Relaxed structures: Fdd2 TiP2S6(100) on Pna21 ZnGeN2(010)

1 cell of TiP2S6(100) on 4 of ZnGeN2(010), with [010] along [100]; the film is strained by −1.6% and −1.7% in the plane and +1.3% along its normal. The learned potential PET-MAD placed the film on the substrate, for up to three pairs of terminations. DFT then relaxed up to 6 Å on each side of the interface, with the rest of the substrate held and the rest of the film rigid, and the same atoms of each slab alone.

The strained slab of Fdd2 TiP2S6(100) alone (20 P, 60 S and 10 Ti atoms), relaxed in r2SCAN+rVV10:
90
Lattice="0 10.8784 0 -10.3639 -5.4392 0 0 0 34.56" pbc="T T F"
S -8.646 3.824 6.723
S -5.272 3.101 6.97
P -7.08 3.82 7.814
S -3.225 6.097 8.227
S -10.289 0.089 8.582
S -7.143 0.49 8.749
Ti -4.487 4.167 8.834
S -6.454 5.5 8.841
P -1.765 5.222 9.32
P -7.072 2.366 9.514
S -2.36 3.335 9.705
S -8.537 -2.222 10.362
Ti -8.759 0.211 10.51
S -5.289 2.688 10.505
S -5.222 -2.306 10.649
S -8.66 2.622 10.729
S -1.864 8.247 10.723
P -1.779 6.293 11.258
P -6.972 -1.866 11.573
S -0.124 5.671 12.23
S -3.371 -0.109 12.327
S -7.17 -0.001 12.337
S -3.442 5.889 12.328
Ti -3.584 8.343 12.427
S -7.132 5.786 12.592
S -0.038 10.857 12.592
P -6.961 -3.213 13.318
P -1.786 -0.498 13.505
S -5.218 -2.725 14.237
S -1.96 8.515 14.247
S -8.547 3.178 14.291
Ti -8.783 5.594 14.384
S -8.553 -2.852 14.491
S -1.957 2.719 14.501
S -5.231 3.103 14.521
P -1.778 0.851 15.239
P -6.958 3.573 15.46
S -0.046 0.389 16.172
S -3.371 5.307 16.202
S -7.132 5.444 16.188
Ti -3.599 2.876 16.308
S -3.367 0.458 16.407
S -7.138 0.356 16.45
S -0.038 5.427 16.459
P -6.965 2.221 17.193
P -1.786 4.941 17.373
S -5.218 2.714 18.104
S -1.96 3.075 18.115
S -8.547 -2.261 18.159
Ti -8.783 0.155 18.252
S -5.231 -2.337 18.389
S -8.553 2.587 18.358
S -1.957 8.158 18.369
P -1.778 6.291 19.106
P -6.958 -1.867 19.328
S -0.046 5.829 20.04
S -3.371 -0.133 20.069
S -7.132 0.005 20.056
Ti -3.599 8.315 20.176
S -0.038 -0.013 20.327
S -7.138 5.796 20.318
S -3.367 5.897 20.275
P -6.965 -3.218 21.06
P -1.786 -0.498 21.24
S -5.224 -2.727 21.977
S -1.938 8.5 21.958
Ti -8.78 5.633 22.131
S -8.556 -2.822 22.227
S -1.981 2.7 22.245
S -8.612 3.181 22.2
S -5.313 2.914 22.321
P -1.795 0.838 23.006
P -6.959 3.58 23.274
S -3.474 5.331 23.828
S -7.033 5.526 23.815
S -0.044 0.39 23.924
S -0.115 5.383 24.048
Ti -3.59 2.93 24.053
S -3.358 0.485 24.213
S -7.538 0.629 24.846
P -1.882 5.065 25.04
P -6.957 2.523 25.232
Ti -9.658 1.431 25.718
S -1.294 8.201 25.706
S -1.957 3.196 25.806
S -5.127 2.831 25.982
S -8.425 3.39 26.313
P -1.9 6.545 26.737
S -0.101 5.83 27.587
S -3.481 6.537 27.802

The interface (48 Ge, 96 N, 20 P, 60 S, 10 Ti and 48 Zn atoms), relaxed in r2SCAN+rVV10:
282
Lattice="0 10.8784 0 -10.3639 -5.4392 0 0 0 53.76" pbc="T T F"
N -7.2 -3.169 7.128
N -7.2 2.27 7.128
N -2.019 2.27 7.128
N -2.019 7.709 7.128
N -9.614 -5.034 7.41
N -9.614 0.405 7.41
N -4.432 0.405 7.41
Zn -5.332 2.155 7.434
Zn -0.15 2.155 7.434
N -4.432 5.844 7.41
Zn -5.332 7.594 7.434
Zn -0.15 7.594 7.434
Ge -7.866 0.713 7.574
Ge -2.684 0.713 7.574
Ge -7.866 6.152 7.574
Ge -2.684 6.152 7.574
Zn -7.785 -2.228 8.823
N -7.032 -0.377 8.781
N -1.85 -0.377 8.781
Zn -7.785 3.211 8.823
Zn -2.603 3.211 8.823
N -7.032 5.062 8.781
N -1.85 5.062 8.781
Zn -2.603 8.65 8.823
Ge -10.352 -0.421 8.879
Ge -5.17 -0.421 8.879
Ge -10.352 5.018 8.879
Ge -5.17 5.018 8.879
N -9.811 -2.186 8.984
N -4.629 -2.186 8.984
N -9.811 3.254 8.984
N -4.629 3.254 8.984
N -9.811 -4.908 10.403
N -9.811 0.531 10.403
N -4.629 0.531 10.403
N -4.629 5.97 10.403
Zn -7.775 0.462 10.543
Zn -2.593 0.462 10.543
Ge -5.19 2.307 10.502
Ge -0.008 2.307 10.502
Zn -7.775 5.901 10.543
Zn -2.593 5.901 10.543
Ge -5.19 7.746 10.502
Ge -0.008 7.746 10.502
N -7.051 -3.072 10.581
N -7.051 2.367 10.581
N -1.869 2.367 10.581
N -1.869 7.806 10.581
N -9.633 -2.36 12.007
N -9.633 3.08 12.007
N -4.451 3.08 12.007
N -4.451 8.519 12.007
Ge -7.773 -2.301 12.102
Zn -10.36 -0.453 12.095
Zn -5.178 -0.453 12.095
Ge -7.773 3.138 12.102
Ge -2.591 3.138 12.102
Zn -10.36 4.986 12.095
Zn -5.178 4.986 12.095
Ge -2.591 8.577 12.102
N -7.212 -0.53 12.199
N -2.03 -0.53 12.199
N -7.212 4.909 12.199
N -2.03 4.909 12.199
N -7.212 -3.25 13.607
N -7.212 2.189 13.607
N -2.03 2.189 13.607
N -2.03 7.629 13.607
Zn -10.36 -3.172 13.711
Ge -7.773 0.418 13.704
Ge -2.591 0.418 13.704
Zn -10.36 2.267 13.711
Zn -5.178 2.267 13.711
Ge -7.773 5.857 13.704
Ge -2.591 5.857 13.704
Zn -5.178 7.706 13.711
N -9.633 0.36 13.799
N -4.451 0.36 13.799
N -9.633 5.799 13.799
N -4.451 5.799 13.799
N -7.042 -0.36 15.217
N -1.86 -0.36 15.217
N -7.042 5.079 15.217
N -1.86 5.079 15.217
Zn -7.769 -2.267 15.305
Ge -5.182 -0.418 15.312
Zn -7.769 3.172 15.305
Zn -2.587 3.172 15.305
Ge -5.182 5.021 15.312
Ge 0 5.021 15.312
Zn -2.587 8.612 15.305
Ge 0 10.46 15.312
N -9.803 -2.189 15.409
N -4.621 -2.189 15.409
N -9.803 3.25 15.409
N -4.621 3.25 15.409
N -9.803 -4.909 16.817
N -9.803 0.53 16.817
N -4.621 0.53 16.817
N -4.621 5.97 16.817
Zn -7.769 0.453 16.921
Zn -2.587 0.453 16.921
Ge -5.182 2.301 16.914
Ge 0 2.301 16.914
Zn -7.769 5.892 16.921
Zn -2.587 5.892 16.921
Ge -5.182 7.741 16.914
Ge 0 7.741 16.914
N -7.042 -3.08 17.009
N -7.042 2.359 17.009
N -1.86 2.359 17.009
N -1.86 7.799 17.009
N -9.633 -2.36 18.427
N -9.633 3.08 18.427
N -4.451 3.08 18.427
N -4.451 8.519 18.427
Ge -7.773 -2.301 18.522
Zn -10.36 -0.453 18.515
Zn -5.178 -0.453 18.515
Ge -7.773 3.138 18.522
Ge -2.591 3.138 18.522
Zn -10.36 4.986 18.515
Zn -5.178 4.986 18.515
Ge -2.591 8.577 18.522
N -7.212 -0.53 18.619
N -2.03 -0.53 18.619
N -7.212 4.909 18.619
N -2.03 4.909 18.619
N -7.212 -3.25 20.027
N -7.212 2.189 20.027
N -2.03 2.189 20.027
N -2.03 7.629 20.027
Ge -7.765 0.419 20.133
Ge -2.595 0.417 20.13
Zn -10.358 2.268 20.12
Zn -5.178 2.269 20.135
Zn -0.004 2.263 20.113
Ge -7.772 5.854 20.128
Ge -2.597 5.859 20.104
Zn -5.176 7.707 20.131
N -9.623 0.367 20.202
N -4.457 0.361 20.241
N -9.631 5.808 20.211
N -4.453 5.8 20.219
N -1.857 -0.357 21.639
N -7.046 5.087 21.643
N -1.842 5.061 21.586
Zn -7.783 -2.258 21.679
Ge -10.349 -0.41 21.708
N -7.052 -0.353 21.674
Zn -7.759 3.177 21.728
Zn -2.606 3.172 21.714
Ge -10.356 5.03 21.724
Ge -5.189 5.027 21.739
Zn -2.583 8.625 21.702
N -9.81 -2.187 21.791
N -4.623 -2.188 21.817
Ge -5.183 -0.415 21.767
N -9.802 3.257 21.788
N -4.632 3.25 21.828
N -9.781 -4.886 23.23
N -9.786 0.556 23.208
N -4.608 5.996 23.234
Zn -2.602 5.95 23.18
N -4.651 0.512 23.303
Ge -10.316 2.337 23.337
Ge -0.008 2.299 23.304
N -7.02 -3.071 23.419
Zn -2.61 0.434 23.39
Zn -7.771 0.511 23.405
Ge -5.161 2.298 23.37
N -1.859 2.316 23.405
Zn -7.758 5.897 23.411
Ge -5.15 7.765 23.363
N -1.829 7.782 23.443
N -7.017 2.34 23.466
N -9.645 -2.228 24.721
Ge -7.883 -2.124 24.679
N -9.533 3.227 24.724
Ge -2.676 8.816 24.727
N -4.456 -2.248 24.811
N -4.438 3.096 24.835
Ge -7.758 3.41 24.795
N -2.079 4.859 24.827
Zn -0.125 10.351 24.818
Ge -2.651 3.092 24.868
Zn -5.234 4.907 24.912
Zn -0.079 5.035 24.865
N -2.008 -0.469 25.088
Zn -5.227 -0.434 25.093
N -7.128 5.036 25.073
N -7.29 -0.529 25.268
S -2.979 5.795 25.94
S -10.249 1.192 26.603
S -1.477 2.183 26.771
Ti -8.234 -0.105 26.984
S -4.223 0.694 27.136
S -7.344 2.114 27.18
P -1.628 5.916 27.51
P -1.078 3.793 28.062
P -5.957 0.939 28.161
S -9.466 -1.635 28.469
S -6.703 -0.829 28.715
S -2.575 6.904 28.83
S -1.754 9.914 28.843
Ti -2.466 1.303 28.971
S -8.905 4.376 29.425
S -2.423 3.618 29.551
S -5.629 4.039 29.558
P -5.645 2.085 30.091
P -0.321 10.361 30.209
S -0.63 1.414 30.642
S -3.996 1.188 30.839
S -7.145 6.71 31.092
S -7.205 1.816 31.331
Ti -7.352 4.267 31.287
S -3.85 6.887 31.465
S -0.546 7.233 31.473
P -0.407 9.146 32.118
P -5.595 6.399 32.338
S -9.027 4.173 33.069
S -5.77 4.534 33.08
S -1.992 4.637 33.124
Ti -2.228 7.052 33.217
S -5.767 -1.262 33.334
S -1.999 9.484 33.323
S -9.04 -0.878 33.354
P -5.588 7.749 34.071
P -0.404 5.031 34.293
S -7.181 1.326 35.035
S -0.578 6.902 35.021
S -3.855 7.287 35.005
Ti -7.408 -1.105 35.141
S -7.176 -3.523 35.24
S -3.848 1.446 35.292
S -0.584 1.815 35.283
P -0.41 3.68 36.026
P -5.595 0.96 36.206
S -9.027 -1.267 36.937
S -5.77 -0.906 36.948
S -1.992 -0.803 36.991
Ti -2.228 1.613 37.085
S -1.999 4.045 37.191
S -5.767 4.177 37.202
S -9.04 4.561 37.222
P -5.588 2.31 37.939
P -0.404 10.47 38.16
S -0.578 1.463 38.888
S -3.855 1.847 38.872
S -7.181 6.765 38.902
Ti -7.408 4.334 39.009
S -7.176 1.916 39.108
S -3.848 6.885 39.16
S -0.584 7.254 39.15
P -0.41 9.119 39.893
P -5.595 6.399 40.073
S -9.033 4.171 40.809
S -5.747 4.519 40.79
S -2.057 4.64 41.032
Ti -2.225 7.092 40.963
S -5.79 -1.281 41.078
S -2.001 9.514 41.06
S -9.123 -1.067 41.154
P -5.604 7.735 41.839
P -0.404 5.038 42.107
S -0.478 6.984 42.648
S -7.283 1.35 42.661
S -3.853 7.287 42.756
Ti -7.399 -1.051 42.886
S -3.924 1.402 42.881
S -7.167 -3.496 43.046
S -0.984 2.087 43.679
P -5.691 1.084 43.872
P -0.403 3.982 44.065
S -5.103 4.22 44.539
S -5.766 -0.785 44.639
Ti -3.103 2.889 44.551
S -8.936 -1.15 44.815
S -1.871 4.848 45.146
P -5.709 2.564 45.569
S -3.91 1.849 46.42
S -7.29 2.556 46.635
